Relaxed structures: P63mc CdS(11-20) on Fddd Sc2Te3(001)

3 cells of CdS(11-20) on 3 of Sc2Te3(001), with [1-100] along [110]; the film is strained by −0.2% and −0.4% in the plane and +0.5% along its normal. The learned potential PET-MAD placed the film on the substrate, for up to three pairs of terminations. DFT then relaxed up to 6 Å on each side of the interface, with the rest of the substrate held and the rest of the film rigid, and the same atoms of each slab alone.

The interface (54 Cd, 54 S, 48 Sc and 72 Te atoms), relaxed in r2SCAN+rVV10:
228
Lattice="7.1562 0 0 0.009 20.2377 0 0 0 56" pbc="T T F"
Te 2.53 1.778 7.096
Te 7.02 4.969 7.092
Te 4.918 8.524 7.096
Te 2.253 11.715 7.092
Te 0.15 15.27 7.096
Te 4.641 18.461 7.092
Sc 4.773 3.379 7.641
Sc 0.006 10.125 7.641
Sc 2.394 16.871 7.641
Sc 3.577 0.004 9.139
Sc 1.194 3.374 9.139
Sc 5.965 6.75 9.139
Sc 3.582 10.12 9.139
Sc 1.198 13.496 9.139
Sc 5.97 16.866 9.139
Te 6.024 1.582 9.346
Te 3.517 5.167 9.347
Te 1.256 8.328 9.346
Te 5.905 11.912 9.347
Te 3.644 15.074 9.346
Te 1.137 18.658 9.347
Te 2.397 1.708 11.263
Sc 4.773 3.376 11.333
Te 7.152 5.039 11.263
Te 4.786 8.453 11.263
Sc 0.005 10.121 11.333
Te 2.384 11.785 11.263
Te 0.018 15.199 11.263
Sc 2.394 16.867 11.333
Te 4.773 18.531 11.263
Te 5.963 1.687 13.341
Te 3.581 5.059 13.341
Te 1.196 8.433 13.341
Te 5.97 11.805 13.341
Te 3.584 15.179 13.341
Te 1.202 18.55 13.341
Sc 1.194 3.373 13.369
Sc 3.583 10.119 13.369
Sc 5.971 16.865 13.369
Sc 0 0 15.407
Te 2.404 1.661 15.398
Sc 4.772 3.373 15.388
Te 7.141 5.084 15.398
Sc 2.388 6.746 15.407
Te 4.792 8.407 15.398
Sc 0.005 10.119 15.388
Te 2.373 11.83 15.398
Sc 4.777 13.492 15.407
Te 0.025 15.153 15.398
Sc 2.393 16.865 15.388
Te 4.761 18.576 15.398
Sc 1.194 3.373 17.427
Sc 3.583 10.119 17.427
Sc 5.971 16.865 17.427
Te 5.965 1.685 17.455
Te 3.58 5.061 17.455
Te 1.197 8.431 17.455
Te 5.968 11.806 17.455
Te 3.585 15.177 17.455
Te 1.2 18.552 17.455
Te 2.386 1.688 19.522
Te 0.003 5.058 19.522
Te 4.774 8.434 19.522
Te 2.391 11.804 19.522
Te 0.006 15.179 19.522
Te 4.78 18.55 19.522
Sc 0 0 19.55
Sc 2.388 6.746 19.55
Sc 4.777 13.492 19.55
Sc 3.578 0 21.589
Te 5.947 1.712 21.579
Sc 1.194 3.373 21.57
Te 3.598 5.034 21.579
Sc 5.967 6.746 21.589
Te 1.179 8.457 21.579
Sc 3.583 10.119 21.57
Te 5.987 11.78 21.579
Sc 1.199 13.492 21.589
Te 3.567 15.203 21.579
Sc 5.971 16.865 21.57
Te 1.219 18.526 21.579
Sc 0 0 23.608
Te 2.387 1.686 23.636
Te 7.158 5.06 23.636
Sc 2.388 6.746 23.608
Te 4.776 8.432 23.636
Te 2.39 11.806 23.636
Sc 4.777 13.492 23.608
Te 0.008 15.177 23.636
Te 4.778 18.552 23.636
Te 5.822 1.729 25.605
Te 3.713 5.056 25.627
Sc 6.097 6.767 25.703
Te 1.32 8.441 25.69
Te 5.965 11.822 25.711
Sc 1.183 13.489 25.705
Te 3.564 15.169 25.697
Te 1.086 18.554 25.69
Sc 3.467 20.225 25.689
Te 4.661 18.414 27.636
Sc 6.943 0.123 27.663
Sc 2.596 6.681 27.707
Te 4.933 8.549 27.678
Sc 0.128 10.167 27.706
Sc 2.268 16.788 27.703
Te 2.247 1.671 27.813
Sc 4.773 3.408 27.763
Te 0.173 5.074 27.825
Te 2.413 11.858 27.789
Sc 4.75 13.51 27.77
Te 7.12 15.128 27.811
Te 0.831 18.502 29.514
Te 1.65 8.565 29.607
Sc 3.369 19.917 29.6
Te 5.486 1.502 29.75
Sc 6.271 7.057 29.66
Te 4.08 5.295 29.765
Te 5.944 11.787 29.777
Te 3.56 15.216 29.833
Sc 1.151 13.448 29.901
S 2.25 11.867 31.877
S 0.244 15.092 31.948
S 6.443 8.261 32.057
Cd 7.097 10.747 32.145
Cd 0.697 17.609 32.144
S 3.155 18.713 32.055
S 0.303 1.48 32.281
S 2.094 5.055 32.321
Cd 1.757 7.51 32.318
Cd 2.654 14.357 32.434
Cd 0.035 3.854 32.774
Cd 2.515 0.722 32.889
Cd 3.462 11.071 33.997
Cd 6.255 14.299 34.046
S 3.207 8.535 34.148
S 5.915 11.775 34.163
Cd 4.041 17.728 34.21
S 6.47 18.416 34.154
Cd 6.222 0.697 34.287
Cd 3.389 4.313 34.279
Cd 5.582 7.618 34.304
S 5.782 5.086 34.398
S 3.866 15.201 34.381
S 3.946 1.804 34.537
S 7.015 8.481 36.239
S 2.619 18.517 36.214
Cd 0.011 4.221 36.333
Cd 7.145 11.024 36.255
S 2.425 11.776 36.258
Cd 2.49 14.301 36.34
S 0.104 15.127 36.281
Cd 2.502 0.803 36.368
S 0.151 1.681 36.375
S 2.346 5.162 36.432
Cd 2.284 7.708 36.359
Cd 0.209 17.662 36.399
Cd 6.029 0.885 38.395
S 3.641 1.709 38.396
Cd 3.632 4.258 38.397
S 6.036 5.082 38.396
Cd 6.032 7.631 38.395
S 3.644 8.455 38.396
Cd 3.635 11.004 38.397
S 6.039 11.828 38.396
Cd 6.035 14.376 38.395
S 3.648 15.201 38.396
Cd 3.638 17.75 38.397
S 6.042 18.574 38.396
Cd 2.451 0.885 40.48
S 0.063 1.709 40.481
Cd 0.054 4.258 40.482
S 2.457 5.082 40.481
Cd 2.454 7.631 40.48
S 0.066 8.455 40.481
Cd 0.057 11.004 40.482
S 2.461 11.828 40.481
Cd 2.457 14.376 40.48
S 0.069 15.201 40.481
Cd 0.06 17.75 40.482
S 2.463 18.574 40.481
Cd 6.029 0.885 42.565
S 3.641 1.709 42.566
Cd 3.632 4.258 42.567
S 6.036 5.082 42.566
Cd 6.032 7.631 42.565
S 3.644 8.455 42.566
Cd 3.635 11.004 42.567
S 6.039 11.828 42.566
Cd 6.035 14.376 42.565
S 3.648 15.201 42.566
Cd 3.638 17.75 42.567
S 6.042 18.574 42.566
Cd 2.431 0.852 44.598
Cd 0.089 4.224 44.599
Cd 2.434 7.598 44.598
Cd 0.092 10.97 44.599
Cd 2.437 14.344 44.598
Cd 0.095 17.716 44.599
S 0.037 1.68 44.671
S 2.482 5.053 44.676
S 0.04 8.425 44.671
S 2.485 11.799 44.676
S 0.043 15.171 44.671
S 2.488 18.545 44.676
S 3.596 1.68 46.698
S 6.079 5.054 46.697
S 3.599 8.426 46.698
S 6.082 11.8 46.697
S 3.602 15.172 46.698
S 6.085 18.546 46.697
Cd 6.001 0.871 46.8
Cd 3.678 4.243 46.807
Cd 6.004 7.617 46.8
Cd 3.681 10.989 46.807
Cd 6.007 14.363 46.8
Cd 3.684 17.735 46.807
Cd 2.048 0.545 48.315
Cd 0.474 3.917 48.311
Cd 2.051 7.291 48.315
Cd 0.477 10.663 48.311
Cd 2.054 14.037 48.315
Cd 0.48 17.409 48.311
S 7.088 1.614 48.932
S 2.588 4.987 48.936
S 7.091 8.36 48.932
S 2.591 11.733 48.936
S 7.094 15.106 48.932
S 2.595 18.479 48.936

The strained slab of P63mc CdS(11-20) alone (54 Cd and 54 S atoms), relaxed in r2SCAN+rVV10:
108
Lattice="7.1562 0 0 0.009 20.2377 0 0 0 30.24" pbc="T T F"
S 7.091 1.641 6.668
S 2.592 5.014 6.666
S 7.094 8.387 6.668
S 2.595 11.76 6.666
S 7.097 15.133 6.668
S 2.599 18.506 6.666
Cd 2.05 0.572 7.285
Cd 0.478 3.944 7.29
Cd 2.053 7.318 7.285
Cd 0.481 10.689 7.29
Cd 2.056 14.064 7.285
Cd 0.484 17.435 7.29
Cd 6.004 0.898 8.799
Cd 3.681 4.269 8.794
Cd 6.007 7.644 8.799
Cd 3.684 11.015 8.794
Cd 6.01 14.389 8.799
Cd 3.687 17.761 8.794
S 3.599 1.706 8.903
S 6.082 5.081 8.904
S 3.602 8.452 8.903
S 6.085 11.827 8.904
S 3.605 15.198 8.903
S 6.088 18.573 8.904
S 0.041 1.706 10.93
S 2.486 5.079 10.927
S 0.044 8.452 10.93
S 2.489 11.825 10.927
S 0.047 15.198 10.93
S 2.491 18.571 10.927
Cd 2.435 0.877 11.001
Cd 0.092 4.251 11.001
Cd 2.438 7.623 11.001
Cd 0.095 10.996 11.001
Cd 2.441 14.369 11.001
Cd 0.098 17.742 11.001
Cd 6.032 0.91 13.034
S 3.645 1.734 13.034
Cd 3.635 4.283 13.036
S 6.039 5.108 13.034
Cd 6.035 7.656 13.034
S 3.648 8.48 13.034
Cd 3.638 11.029 13.036
S 6.042 11.853 13.034
Cd 6.038 14.402 13.034
S 3.651 15.226 13.034
Cd 3.641 17.775 13.036
S 6.045 18.599 13.034
Cd 2.454 0.91 15.118
S 0.067 1.734 15.119
Cd 0.057 4.283 15.121
S 2.461 5.108 15.119
Cd 2.457 7.656 15.118
S 0.07 8.48 15.119
Cd 0.06 11.029 15.121
S 2.464 11.853 15.119
Cd 2.46 14.402 15.118
S 0.073 15.226 15.119
Cd 0.063 17.775 15.121
S 2.467 18.599 15.119
Cd 6.032 0.91 17.203
S 3.645 1.734 17.204
Cd 3.635 4.283 17.206
S 6.039 5.108 17.204
Cd 6.035 7.656 17.203
S 3.648 8.48 17.204
Cd 3.638 11.029 17.206
S 6.042 11.853 17.204
Cd 6.038 14.402 17.203
S 3.651 15.226 17.204
Cd 3.641 17.775 17.206
S 6.045 18.599 17.204
Cd 2.434 0.877 19.237
Cd 0.092 4.249 19.238
Cd 2.438 7.623 19.237
Cd 0.095 10.995 19.238
Cd 2.441 14.369 19.237
Cd 0.098 17.741 19.238
S 0.041 1.705 19.309
S 2.486 5.079 19.314
S 0.044 8.451 19.309
S 2.489 11.825 19.314
S 0.047 15.197 19.309
S 2.492 18.57 19.314
S 3.6 1.705 21.337
S 6.082 5.08 21.335
S 3.603 8.451 21.337
S 6.085 11.825 21.335
S 3.606 15.197 21.337
S 6.088 18.571 21.335
Cd 6.004 0.896 21.439
Cd 3.682 4.268 21.445
Cd 6.007 7.642 21.439
Cd 3.685 11.014 21.445
Cd 6.01 14.388 21.439
Cd 3.688 17.76 21.445
Cd 0.478 3.942 22.949
Cd 0.48 10.688 22.949
Cd 0.483 17.434 22.949
Cd 2.051 0.571 22.954
Cd 2.054 7.317 22.954
Cd 2.057 14.062 22.954
S 7.092 1.639 23.571
S 2.592 5.013 23.574
S 7.095 8.386 23.571
S 2.595 11.758 23.574
S 7.098 15.131 23.571
S 2.598 18.505 23.574
